Relaxed point defects in C6SH4Br2 (P21/c)

Each is one defect in a periodic cell, named by the atoms that it adds and removes. Nearby atoms may have rearranged, and its site needn't be the most stable one. Unless it was free, the lattice is the bulk crystal's, which may come from another functional.

S in place of one C atom (Br24C71H48S13, charge -1, atomic moments summing to 0.5 μB), loosely relaxed in r2SCAN+rVV10:
156
Lattice="0 -11.7668 0 -12.2536 0 -0.5214 0.5947 0 -15.4606" pbc="T T T"
C -7.752 -11.205 -15.804
C -9.893 -0.597 -15.682
C -3.407 -4.406 -15.617
C -3.85 -0.396 -15.441
H -4.418 -8.904 -15.182
H -4.289 -4.76 -15.094
H -0.259 -3.197 -15.066
H -4.883 -0.507 -15.13
H -0.559 -6.972 -15.021
C -2.499 -7.933 -14.937
C -2.279 -3.972 -14.915
C -1.456 -0.23 -14.787
C -9.785 -8.493 -14.687
C -7.677 -7.411 -14.719
C -9.554 -4.51 -14.532
C -7.458 -3.408 -14.455
C -2.848 -0.232 -14.468
C -7.658 -11.303 -14.427
C -9.712 -0.693 -14.315
C -8.705 -7.983 -13.979
H -0.788 -0.129 -13.931
Br -6.185 -6.71 -13.776
C -8.522 -3.982 -13.77
Br -11.226 -9.244 -13.694
C -8.604 -0.192 -13.652
Br -11.032 -5.292 -13.618
Br -6.224 -10.477 -13.502
Br -6.016 -2.7 -13.445
S -2.607 -8.04 -13.191
S -2.353 -3.989 -13.164
Br -11.057 -1.524 -13.245
H -1.116 -3.511 -12.953
H -8.656 -8.033 -12.898
H -1.402 -7.511 -12.924
S -3.349 -0.152 -12.796
H -8.536 -4.026 -12.688
H -8.488 -0.292 -12.581
H -2.101 -0.21 -12.29
H -2.702 -9.929 -11.105
H -9.866 -9.647 -11.075
H -2.813 -6.076 -11.141
H -9.891 -5.617 -10.938
H -2.888 -2.234 -10.838
S -8.646 -10.105 -10.743
S -8.72 -6.215 -10.661
H -9.859 -1.692 -10.745
Br -5.298 -8.665 -10.509
Br -5.322 -4.753 -10.412
S -8.721 -2.342 -10.448
Br -0.229 -7.159 -10.201
C -2.801 -5.977 -10.062
Br -0.225 -11.089 -10.04
C -2.763 -9.848 -10.027
Br -0.251 -3.255 -9.958
Br -5.403 -0.921 -10.028
C -2.831 -2.089 -9.765
C -3.874 -9.286 -9.412
C -3.862 -5.389 -9.384
C -1.729 -6.407 -9.296
C -1.746 -10.3 -9.198
H -10.698 -8.843 -9.063
C -3.873 -1.495 -9.061
C -8.783 -9.854 -9.012
C -1.725 -2.483 -9.025
C -8.776 -5.982 -8.924
H -10.714 -5.009 -8.858
H -6.849 -6.933 -8.668
C -8.792 -2.1 -8.715
H -10.692 -1.056 -8.682
H -6.883 -10.821 -8.64
C -9.891 -9.219 -8.446
H -6.9 -3.109 -8.428
C -9.865 -5.374 -8.291
C -7.74 -10.321 -8.204
C -7.686 -6.449 -8.177
C -9.863 -1.446 -8.1
C -3.977 -9.162 -8.038
C -3.877 -5.242 -8.006
C -7.727 -2.591 -7.953
C -1.684 -6.286 -7.918
C -1.791 -10.2 -7.817
C -1.631 -2.324 -7.652
C -3.838 -1.315 -7.69
H -4.852 -8.707 -7.586
H -4.716 -4.77 -7.506
H -0.823 -6.638 -7.362
C -2.776 -5.698 -7.269
H -0.975 -10.568 -7.204
C -2.923 -9.613 -7.233
H -4.669 -0.843 -7.175
C -9.932 -9.075 -7.069
H -0.746 -2.652 -7.118
C -2.71 -1.74 -6.977
C -9.833 -5.251 -6.911
C -7.843 -10.163 -6.832
C -7.715 -6.302 -6.8
C -9.841 -1.298 -6.722
C -7.752 -2.407 -6.581
Br -11.446 -8.247 -6.287
C -8.93 -9.543 -6.231
C -8.777 -5.703 -6.135
Br -11.319 -4.481 -6.007
C -8.798 -1.763 -5.932
Br -11.285 -0.415 -5.851
Br -6.276 -6.956 -5.755
Br -6.459 -10.823 -5.711
S -3.107 -9.407 -5.511
S -2.826 -5.485 -5.531
Br -6.298 -3.048 -5.54
H -1.635 -6.045 -5.259
H -8.991 -9.444 -5.154
S -2.729 -1.492 -5.242
H -1.905 -9.883 -5.109
H -8.781 -5.615 -5.056
H -1.505 -1.983 -4.988
H -8.801 -1.626 -4.857
H -3.087 -7.626 -3.35
H -10.506 -8.547 -3.266
H -2.871 -3.888 -3.34
Br -0.551 -10.051 -3.083
S -9.407 -7.778 -3.065
H -10.109 -4.451 -3.112
S -8.9 -3.921 -2.856
H -10.934 -11.73 -2.801
S -9.591 -11.633 -2.721
Br -5.617 -8.952 -2.61
Br -5.525 -0.978 -2.569
H -2.035 -11.006 -2.528
Br -5.48 -4.978 -2.516
Br -0.217 -2.936 -2.455
Br -0.524 -6.529 -2.402
C -3.087 -7.718 -2.271
C -2.866 -3.933 -2.259
S -2.537 -0.523 -1.898
C -4.148 -8.304 -1.594
C -2.022 -7.266 -1.506
C -3.969 -4.378 -1.542
C -1.756 -3.538 -1.525
C -9.405 -7.883 -1.319
C -4.174 -0.461 -1.323
H -7.478 -6.903 -1.192
H -11.328 -8.878 -1.125
C -9.05 -3.926 -1.112
C -9.473 -11.752 -0.971
H -10.961 -4.947 -1.016
H -7.593 -10.679 -0.921
H -7.158 -2.899 -0.883
H -11.414 -0.924 -0.697
C -10.469 -8.456 -0.61
C -8.299 -7.351 -0.642
C -10.147 -4.498 -0.456
C -1.463 -0.373 -0.546
C -8.001 -3.359 -0.378
C -4.171 -8.432 -0.216
C -1.998 -7.354 -0.124
C -1.73 -3.543 -0.14

S in place of one H atom (Br24C72H47S13, charge +1), loosely relaxed in r2SCAN+rVV10:
156
Lattice="0 -11.7668 0 -12.2536 0 -0.5214 0.5947 0 -15.4606" pbc="T T T"
C -9.521 -8.26 -15.768
C -7.352 -7.162 -15.795
C -3.615 -8.535 -15.518
C -1.37 -7.558 -15.383
H -4.577 -1.038 -15.315
H -0.629 -11.044 -15.201
H -4.442 -4.857 -15.221
H -0.518 -3.052 -15.067
C -2.608 -0.161 -15.13
H -4.474 -8.98 -15.026
C -2.487 -3.96 -14.985
C -2.498 -8.125 -14.786
H -0.498 -7.263 -14.807
C -9.643 -4.405 -14.597
C -7.523 -3.365 -14.498
C -9.783 -0.48 -14.523
C -7.642 -11.252 -14.434
C -9.452 -8.268 -14.386
C -7.344 -7.213 -14.411
C -8.61 -3.904 -13.819
C -8.739 -11.758 -13.75
C -8.38 -7.765 -13.669
Br -11.143 -5.154 -13.69
Br -11.312 -1.157 -13.608
Br -6.096 -2.665 -13.463
Br -6.21 -10.563 -13.394
Br -10.897 -9.021 -13.406
Br -5.872 -6.514 -13.437
S -2.763 -0.087 -13.362
S -2.626 -3.992 -13.233
S -2.614 -8.466 -13.067
H -1.342 -3.687 -12.963
S -1.501 -10.477 -12.811
H -8.779 -11.756 -12.668
H -8.641 -3.928 -12.737
H -8.345 -7.804 -12.588
H -1.541 -7.777 -12.586
H -2.786 -5.894 -11.143
H -2.707 -2.051 -11.127
H -9.998 -1.515 -10.876
H -9.939 -5.402 -10.845
H -2.645 -10.004 -10.673
H -9.914 -9.08 -10.673
S -8.771 -2.019 -10.658
S -8.733 -5.938 -10.596
S -8.842 -9.856 -10.458
Br -5.23 -0.75 -10.367
Br -0.255 -7.162 -10.332
Br -5.296 -4.666 -10.284
Br -0.174 -3.236 -10.201
Br -5.22 -8.688 -10.146
C -2.772 -5.903 -10.06
C -2.719 -2.008 -10.045
Br -0.109 -11.026 -9.569
C -2.714 -9.89 -9.603
C -3.792 -1.457 -9.355
C -1.709 -6.425 -9.34
C -3.823 -5.366 -9.326
C -1.674 -2.509 -9.283
C -3.836 -9.33 -9.011
C -8.848 -1.995 -8.906
C -1.691 -10.323 -8.773
C -8.842 -5.892 -8.846
H -10.796 -4.954 -8.75
C -8.897 -9.781 -8.708
H -6.897 -2.918 -8.731
H -10.811 -1.085 -8.749
H -10.824 -8.799 -8.57
H -6.9 -6.825 -8.619
H -6.983 -10.777 -8.528
C -9.959 -5.361 -8.192
C -7.749 -2.502 -8.204
C -9.952 -1.48 -8.22
C -7.762 -6.402 -8.114
C -7.821 -10.33 -8.003
C -9.983 -9.215 -8.029
C -1.653 -6.429 -7.956
C -3.844 -1.405 -7.972
C -3.83 -5.341 -7.942
C -1.665 -2.487 -7.899
C -3.969 -9.226 -7.639
H -4.693 -0.957 -7.465
C -1.769 -10.246 -7.394
H -0.804 -6.856 -7.433
H -4.665 -4.908 -7.401
C -2.733 -5.876 -7.255
H -0.83 -2.895 -7.34
H -4.854 -8.779 -7.2
C -2.77 -1.93 -7.244
H -0.958 -10.609 -6.773
C -2.928 -9.7 -6.832
C -9.959 -5.347 -6.807
C -7.777 -2.473 -6.82
C -9.914 -1.464 -6.836
C -7.824 -6.361 -6.731
C -7.851 -10.291 -6.619
C -9.956 -9.211 -6.646
C -8.844 -1.949 -6.099
C -8.91 -5.835 -6.043
C -8.905 -9.731 -5.906
Br -11.464 -4.629 -5.892
Br -11.397 -0.743 -5.886
Br -6.306 -3.162 -5.846
Br -11.442 -8.49 -5.694
Br -6.373 -7.024 -5.707
Br -6.404 -11.011 -5.634
S -2.781 -5.823 -5.505
S -2.874 -1.874 -5.497
H -1.578 -6.387 -5.301
H -1.634 -2.332 -5.248
S -3.142 -9.602 -5.1
H -8.93 -5.811 -4.961
H -8.834 -1.924 -5.017
H -1.912 -10.032 -4.766
H -8.9 -9.71 -4.824
H -3.105 -0.122 -3.523
H -2.957 -3.906 -3.409
H -10.167 -4.329 -3.192
H -3.097 -7.633 -3.147
H -10.277 -0.506 -3.116
H -10.139 -8.383 -2.957
S -8.969 -3.787 -2.912
S -9.114 -11.661 -2.843
S -9.033 -7.646 -2.769
Br -5.685 -1.292 -2.762
Br -5.524 -5.121 -2.669
Br -0.55 -10.681 -2.56
Br -5.634 -8.968 -2.467
Br -0.421 -2.75 -2.465
C -3.119 -0.148 -2.44
C -2.991 -3.918 -2.326
Br -0.498 -6.659 -2.195
C -3.093 -7.778 -2.072
C -4.218 -0.66 -1.76
C -2.06 -11.429 -1.683
C -4.091 -4.427 -1.646
C -1.943 -3.435 -1.556
C -4.178 -8.371 -1.434
C -2.001 -7.389 -1.301
C -9.11 -3.845 -1.166
C -9.235 -11.731 -1.097
H -11.054 -4.805 -1.087
C -9.047 -7.702 -1.017
H -11.201 -0.878 -1.012
H -7.286 -10.821 -0.858
H -7.126 -6.713 -0.882
H -7.183 -2.894 -0.919
H -10.971 -8.686 -0.822
C -10.227 -4.391 -0.522
C -8.157 -11.231 -0.356
C -8.044 -3.326 -0.42
C -4.291 -0.67 -0.372
C -10.364 -0.481 -0.448
C -2.062 -11.442 -0.301
C -4.164 -4.453 -0.262
C -1.952 -3.444 -0.169

S in place of one H atom (Br24C72H47S13, charge -1), loosely relaxed in r2SCAN+rVV10:
156
Lattice="0 -11.7668 0 -12.2536 0 -0.5214 0.5947 0 -15.4606" pbc="T T T"
C -7.44 -7.26 -15.769
C -9.657 -0.568 -15.772
C -3.614 -8.404 -15.634
C -9.635 -8.312 -15.623
H -4.51 -1.156 -15.237
H -4.433 -8.913 -15.139
H -4.375 -4.945 -15.146
C -2.606 -0.166 -15.066
H -0.59 -6.95 -14.995
H -0.546 -2.954 -14.98
S -0.24 -10.615 -14.882
C -2.527 -7.916 -14.902
C -2.461 -3.965 -14.902
C -9.616 -4.531 -14.534
C -7.431 -11.354 -14.44
C -7.341 -7.342 -14.391
C -7.477 -3.523 -14.434
C -9.541 -0.657 -14.395
C -9.471 -8.358 -14.247
C -8.551 -4.094 -13.76
C -8.442 -0.182 -13.695
H -1.077 -11.228 -13.648
C -8.335 -7.902 -13.601
Br -11.132 -5.247 -13.633
Br -5.909 -10.72 -13.512
Br -5.82 -6.67 -13.488
Br -6.027 -2.856 -13.416
Br -10.961 -1.439 -13.403
S -2.46 -0.295 -13.342
S -2.578 -8.077 -13.16
S -2.503 -4.17 -13.161
Br -10.856 -9.046 -13.142
H -1.266 -7.865 -12.957
H -1.47 -3.355 -12.893
H -8.555 -4.176 -12.68
H -8.363 -0.278 -12.619
H -8.229 -7.976 -12.526
H -2.801 -10.106 -11.128
H -2.784 -2.108 -11.08
H -2.79 -6.114 -11.006
H -9.85 -9.554 -10.785
H -9.999 -5.666 -10.823
H -9.953 -1.633 -10.834
S -8.813 -2.28 -10.551
S -8.694 -10.158 -10.476
S -8.783 -6.165 -10.541
Br -5.314 -8.722 -10.394
Br -5.303 -4.775 -10.273
Br -5.326 -0.848 -10.325
Br -0.235 -11.163 -10.162
C -2.796 -9.97 -10.052
Br -0.235 -7.223 -10.054
Br -0.241 -3.287 -10.122
C -2.791 -2.059 -9.997
C -2.79 -6.014 -9.927
C -3.853 -9.367 -9.378
C -1.732 -10.4 -9.271
C -3.863 -1.495 -9.313
C -1.729 -6.462 -9.155
C -3.852 -5.427 -9.249
C -1.737 -2.522 -9.224
C -8.867 -5.981 -8.802
C -8.871 -2.075 -8.816
C -8.79 -9.936 -8.746
H -10.738 -8.979 -8.712
H -10.804 -5.006 -8.731
H -10.804 -1.094 -8.732
H -6.942 -6.938 -8.553
H -6.949 -3.039 -8.577
H -6.865 -10.875 -8.46
C -9.963 -5.388 -8.164
C -9.957 -1.473 -8.169
C -9.897 -9.339 -8.129
C -7.784 -6.463 -8.059
C -7.786 -2.561 -8.079
C -7.715 -10.401 -7.982
C -3.886 -9.22 -8.002
C -1.699 -10.269 -7.891
C -3.882 -5.299 -7.87
C -3.895 -1.385 -7.933
C -1.697 -6.359 -7.773
C -1.71 -2.439 -7.84
H -4.733 -8.752 -7.511
H -4.725 -4.829 -7.375
H -4.741 -0.924 -7.432
H -0.844 -10.617 -7.32
C -2.797 -9.68 -7.253
H -0.864 -2.82 -7.279
H -0.849 -6.731 -7.209
C -2.805 -1.857 -7.192
C -2.793 -5.772 -7.129
C -9.938 -5.295 -6.781
C -9.918 -1.365 -6.788
C -9.888 -9.22 -6.748
C -7.819 -6.341 -6.68
C -7.809 -2.431 -6.701
C -7.771 -10.263 -6.606
C -8.843 -9.667 -5.953
C -8.885 -5.758 -6.005
C -8.859 -1.827 -6.019
Br -11.396 -8.454 -5.874
Br -11.43 -4.524 -5.885
Br -11.397 -0.581 -5.882
Br -6.373 -7.002 -5.652
Br -6.358 -3.106 -5.689
Br -6.347 -10.929 -5.56
S -2.866 -9.449 -5.521
S -2.887 -1.676 -5.454
S -2.864 -5.579 -5.391
H -1.768 -10.154 -5.213
H -1.652 -2.13 -5.18
H -1.695 -6.178 -5.112
H -8.861 -9.568 -4.874
H -8.89 -5.675 -4.925
H -8.852 -1.721 -4.94
H -3.4 -11.586 -3.501
H -3.161 -7.574 -3.317
H -3.062 -3.637 -3.318
H -10.294 -4.133 -3.096
H -10.618 -0.007 -2.877
S -9.295 -11.553 -2.768
H -10.451 -8.287 -2.809
S -9.037 -3.731 -2.84
Br -0.821 -10.427 -2.719
S -9.274 -7.653 -2.672
Br -5.662 -8.92 -2.56
Br -5.554 -5.018 -2.581
Br -5.85 -1.209 -2.641
C -3.341 -11.687 -2.425
Br -0.586 -6.475 -2.387
Br -0.516 -2.492 -2.374
C -3.147 -7.67 -2.239
C -3.058 -3.732 -2.239
C -2.254 -11.207 -1.709
C -4.349 -0.524 -1.688
C -4.199 -8.261 -1.551
C -4.107 -4.337 -1.558
C -2.082 -7.222 -1.471
C -2.006 -3.26 -1.468
C -9.127 -3.876 -1.096
C -9.219 -11.718 -1.022
H -11.087 -4.804 -1.02
H -7.293 -10.736 -0.906
C -9.19 -7.762 -0.922
H -7.238 -6.814 -0.894
H -7.193 -2.941 -0.848
H -11.134 -0.944 -0.814
H -11.132 -8.705 -0.623
C -10.235 -4.44 -0.455
C -8.092 -11.222 -0.358
C -8.038 -3.407 -0.353
C -2.139 -11.28 -0.324
C -4.302 -0.66 -0.309
C -4.134 -4.463 -0.18
C -2.038 -7.318 -0.092
C -1.974 -3.355 -0.087

S in place of one Br atom (Br23C72H48S13, charge -1), loosely relaxed in r2SCAN+rVV10:
156
Lattice="0 -11.7668 0 -12.2536 0 -0.5214 0.5947 0 -15.4606" pbc="T T T"
C -9.787 -8.399 -15.894
C -9.794 -0.467 -15.815
C -3.591 -8.436 -15.603
C -3.552 -4.501 -15.609
C -1.412 -7.364 -15.509
C -1.373 -3.424 -15.525
H -0.364 -10.882 -15.235
H -4.255 -0.991 -15.175
H -4.429 -8.913 -15.108
H -4.392 -4.973 -15.112
C -2.303 -0.047 -15.057
H -0.53 -3.038 -14.963
C -2.508 -7.948 -14.866
H -0.566 -6.982 -14.947
C -2.464 -4.012 -14.877
C -7.512 -11.381 -14.48
C -9.713 -8.493 -14.515
C -7.591 -7.449 -14.488
C -9.631 -4.52 -14.538
C -7.5 -3.5 -14.443
C -9.65 -0.618 -14.448
C -8.63 -8.037 -13.777
C -8.566 -4.082 -13.765
C -8.527 -0.212 -13.742
Br -11.182 -9.236 -13.556
Br -11.126 -5.275 -13.628
Br -5.992 -10.742 -13.545
Br -6.106 -6.81 -13.491
Br -6.037 -2.864 -13.424
Br -11.069 -1.403 -13.448
S -2.313 -0.19 -13.298
H -1.123 -11.377 -13.081
S -2.601 -8.087 -13.119
S -2.53 -4.174 -13.132
H -1.389 -7.573 -12.853
H -1.368 -3.553 -12.874
H -8.595 -8.133 -12.699
H -8.558 -4.181 -12.687
H -8.434 -0.351 -12.672
H -2.797 -2.202 -11.058
H -2.801 -6.143 -11.021
H -2.73 -10.113 -10.943
H -9.93 -9.587 -10.882
H -9.985 -5.609 -10.845
H -10.038 -1.624 -10.746
S -8.727 -10.109 -10.59
S -8.801 -6.179 -10.567
S -8.886 -2.261 -10.49
Br -5.245 -8.762 -10.251
Br -5.315 -4.82 -10.294
Br -5.314 -0.878 -10.338
Br -0.238 -7.247 -10.075
Br -0.248 -3.323 -10.09
Br -0.179 -11.193 -9.984
C -2.799 -2.109 -9.979
C -2.732 -9.994 -9.866
C -2.793 -6.038 -9.943
C -3.853 -5.448 -9.264
C -3.865 -1.523 -9.307
C -3.792 -9.391 -9.199
C -1.73 -6.482 -9.171
C -1.743 -2.552 -9.197
C -1.673 -10.428 -9.082
C -8.823 -9.91 -8.851
H -10.758 -8.931 -8.802
C -8.874 -5.978 -8.827
H -10.813 -5.01 -8.759
C -8.916 -2.058 -8.749
H -6.906 -10.873 -8.574
H -6.948 -6.935 -8.572
H -10.849 -1.085 -8.63
H -6.986 -3.018 -8.544
C -9.919 -9.305 -8.226
C -9.967 -5.381 -8.19
C -7.748 -10.389 -8.092
C -7.788 -6.453 -8.082
C -9.99 -1.458 -8.082
C -7.813 -2.538 -8.032
C -3.877 -5.307 -7.887
C -3.895 -1.38 -7.93
C -3.822 -9.236 -7.824
C -1.692 -6.369 -7.79
C -1.71 -2.436 -7.816
C -1.639 -10.296 -7.702
H -4.719 -4.837 -7.392
H -4.733 -0.895 -7.44
H -4.667 -8.761 -7.337
H -0.843 -6.739 -7.226
H -0.862 -2.803 -7.248
C -2.805 -1.84 -7.18
H -0.788 -10.65 -7.129
C -2.733 -9.695 -7.065
C -2.785 -5.776 -7.146
C -9.906 -9.19 -6.844
C -9.938 -5.268 -6.809
C -7.792 -10.247 -6.715
C -7.818 -6.314 -6.704
C -7.81 -2.397 -6.654
C -9.926 -1.332 -6.702
C -8.858 -9.645 -6.057
Br -11.406 -8.43 -5.958
C -8.88 -5.718 -6.033
C -8.847 -1.788 -5.958
Br -11.435 -4.505 -5.916
Br -11.368 -0.523 -5.752
Br -6.358 -10.899 -5.663
Br -6.372 -6.969 -5.671
Br -6.335 -3.055 -5.663
S -2.85 -5.568 -5.408
S -2.89 -1.629 -5.448
S -2.834 -9.42 -5.34
H -1.611 -1.947 -5.178
H -1.702 -6.204 -5.123
H -8.869 -9.553 -4.977
H -8.882 -5.62 -4.954
H -1.735 -10.081 -4.884
H -8.818 -1.663 -4.881
H -3.096 -11.54 -3.449
H -3.102 -7.632 -3.278
H -3.077 -3.676 -3.287
H -10.376 -8.412 -3.085
H -10.332 -4.06 -3.101
H -10.804 -11.315 -2.864
S -9.306 -7.632 -2.857
S -9.414 -11.458 -2.8
S -9.063 -3.698 -2.841
S -0.559 -10.478 -2.631
Br -5.574 -1.083 -2.579
Br -5.63 -8.95 -2.53
Br -5.582 -5.025 -2.545
C -3.021 -11.623 -2.372
Br -0.524 -2.543 -2.35
Br -0.551 -6.506 -2.335
C -3.099 -7.724 -2.2
C -3.066 -3.781 -2.209
C -1.868 -11.153 -1.708
C -4.049 -0.419 -1.638
C -4.159 -8.311 -1.521
C -4.122 -4.372 -1.527
C -2.037 -7.273 -1.431
C -2 -3.325 -1.447
C -9.337 -11.641 -1.067
C -9.306 -7.809 -1.112
C -9.159 -3.84 -1.1
H -11.239 -8.785 -0.981
H -11.107 -4.795 -1.023
H -7.382 -10.725 -0.937
H -7.367 -6.86 -0.928
H -7.231 -2.885 -0.854
H -11.287 -0.798 -0.865
C -10.26 -4.421 -0.458
C -8.185 -11.209 -0.392
C -8.198 -7.322 -0.406
C -8.07 -3.363 -0.36
C -1.831 -11.258 -0.303
C -4.029 -0.538 -0.258

Br in place of one C atom (Br25C71H48S12, charge +1), loosely relaxed in r2SCAN+rVV10:
156
Lattice="0 -11.7668 0 -12.2536 0 -0.5214 0.5947 0 -15.4606" pbc="T T T"
C -9.667 -0.463 -15.88
C -9.929 -8.293 -15.76
C -7.806 -7.101 -15.733
C -3.528 -0.608 -15.568
C -1.31 -11.363 -15.503
C -3.51 -4.454 -15.548
C -1.334 -3.358 -15.501
H -4.3 -9.415 -15.188
H -1.04 -6.514 -15.063
H -4.395 -1.012 -15.053
C -2.643 -7.962 -15.031
H -4.349 -4.909 -15.031
H -0.489 -2.954 -14.954
H -0.468 -10.964 -14.947
C -2.43 -3.92 -14.831
C -2.431 -0.12 -14.84
C -9.659 -4.414 -14.568
C -9.622 -0.55 -14.497
C -7.513 -11.253 -14.429
C -9.815 -8.44 -14.388
C -7.731 -7.313 -14.366
C -7.517 -3.421 -14.432
C -8.608 -3.98 -13.774
C -8.724 -7.984 -13.662
Br -11.173 -5.185 -13.706
C -8.561 -0.079 -13.737
Br -11.093 -1.326 -13.574
Br -6.054 -10.582 -13.415
Br -11.242 -9.254 -13.438
Br -6.208 -6.69 -13.419
Br -6.075 -2.791 -13.384
S -2.826 -7.909 -13.287
S -2.512 -4.02 -13.086
S -2.534 -0.167 -13.098
H -1.554 -7.545 -13.028
H -1.292 -11.482 -12.852
H -1.312 -3.471 -12.835
H -8.629 -4.072 -12.694
H -8.545 -0.172 -12.657
H -8.646 -8.129 -12.591
H -2.811 -6.01 -11.069
H -2.747 -9.95 -11.033
H -2.742 -2.121 -11.031
H -10.148 -5.538 -10.868
H -10.003 -9.459 -10.75
H -9.943 -1.648 -10.813
S -8.936 -6.076 -10.651
S -8.733 -2.17 -10.554
S -8.805 -10.021 -10.519
Br -5.258 -8.654 -10.262
Br -5.307 -4.714 -10.278
Br -5.255 -0.826 -10.258
Br -0.281 -7.221 -10.199
Br -0.204 -11.147 -10.112
Br -0.18 -3.27 -10.119
C -2.746 -9.901 -9.951
C -2.799 -5.962 -9.987
C -2.736 -2.061 -9.95
C -3.811 -9.34 -9.255
C -3.849 -5.389 -9.282
C -3.8 -1.501 -9.254
C -1.692 -10.395 -9.197
C -1.735 -6.453 -9.246
C -1.673 -2.535 -9.195
C -8.95 -5.934 -8.906
C -8.842 -9.877 -8.774
H -6.997 -6.856 -8.759
C -8.817 -2.031 -8.809
H -10.903 -5.004 -8.729
H -10.77 -1.087 -8.723
H -6.909 -10.833 -8.585
H -10.791 -8.929 -8.641
H -6.883 -2.974 -8.571
C -7.825 -6.406 -8.222
C -10.027 -5.374 -8.208
C -9.92 -1.462 -8.162
C -7.74 -10.367 -8.065
C -9.928 -9.306 -8.1
C -7.73 -2.514 -8.071
C -3.851 -9.274 -7.871
C -1.691 -6.406 -7.862
C -3.86 -5.297 -7.9
C -3.833 -1.422 -7.871
C -1.67 -10.357 -7.813
C -1.641 -2.482 -7.812
H -4.694 -8.822 -7.361
H -4.684 -4.823 -7.379
H -4.677 -0.972 -7.36
H -0.83 -10.768 -7.262
H -0.849 -6.822 -7.318
H -0.792 -2.872 -7.26
C -2.769 -9.797 -7.156
C -2.773 -5.824 -7.192
C -2.742 -1.925 -7.151
C -7.793 -6.291 -6.843
C -9.932 -5.291 -6.828
C -9.89 -1.378 -6.779
C -7.736 -10.261 -6.684
C -9.864 -9.225 -6.719
C -7.761 -2.403 -6.691
C -8.831 -5.731 -6.107
C -8.784 -9.68 -5.977
C -8.827 -1.828 -6.011
Br -6.283 -6.922 -5.904
Br -11.391 -4.547 -5.852
Br -11.392 -0.637 -5.869
Br -11.349 -8.474 -5.786
Br -6.261 -10.951 -5.716
Br -6.304 -3.059 -5.672
S -2.837 -9.755 -5.402
S -2.829 -5.744 -5.437
S -2.815 -1.838 -5.401
H -1.604 -10.24 -5.178
H -1.54 -6.071 -5.234
H -1.587 -2.333 -5.17
H -8.776 -5.64 -5.03
H -8.747 -9.593 -4.898
H -8.823 -1.74 -4.931
H -2.547 -7.978 -3.583
H -3.01 -3.802 -3.263
H -2.942 -0.073 -3.27
H -10.21 -4.096 -3.159
H -10.183 -0.469 -3.089
H -10.271 -8.495 -2.98
S -8.977 -3.657 -2.856
S -9.118 -11.463 -2.823
Br -6.798 -8.562 -2.74
S -9.543 -7.398 -2.708
C -2.671 -7.988 -2.505
Br -5.465 -5.201 -2.45
Br -5.55 -1.157 -2.509
Br -0.444 -10.589 -2.36
Br -0.466 -2.626 -2.37
Br -0.505 -6.363 -2.301
C -3.011 -3.833 -2.179
C -2.964 -0.085 -2.186
Br -4.184 -8.994 -2.049
C -2.009 -7.249 -1.568
C -4.065 -4.401 -1.472
C -4.068 -0.578 -1.491
C -1.91 -11.358 -1.427
C -1.96 -3.329 -1.425
C -9.177 -11.635 -1.076
H -11.094 -4.676 -1.069
C -9.124 -3.77 -1.112
C -9.495 -7.624 -0.966
H -11.107 -0.856 -0.974
H -7.266 -10.657 -0.862
H -11.379 -8.688 -0.836
H -7.611 -6.575 -0.794
H -7.174 -2.875 -0.83
C -10.252 -4.315 -0.49
C -8.042 -3.313 -0.35
C -8.091 -11.136 -0.348
C -4.115 -8.817 -0.19
C -2.24 -7.187 -0.2
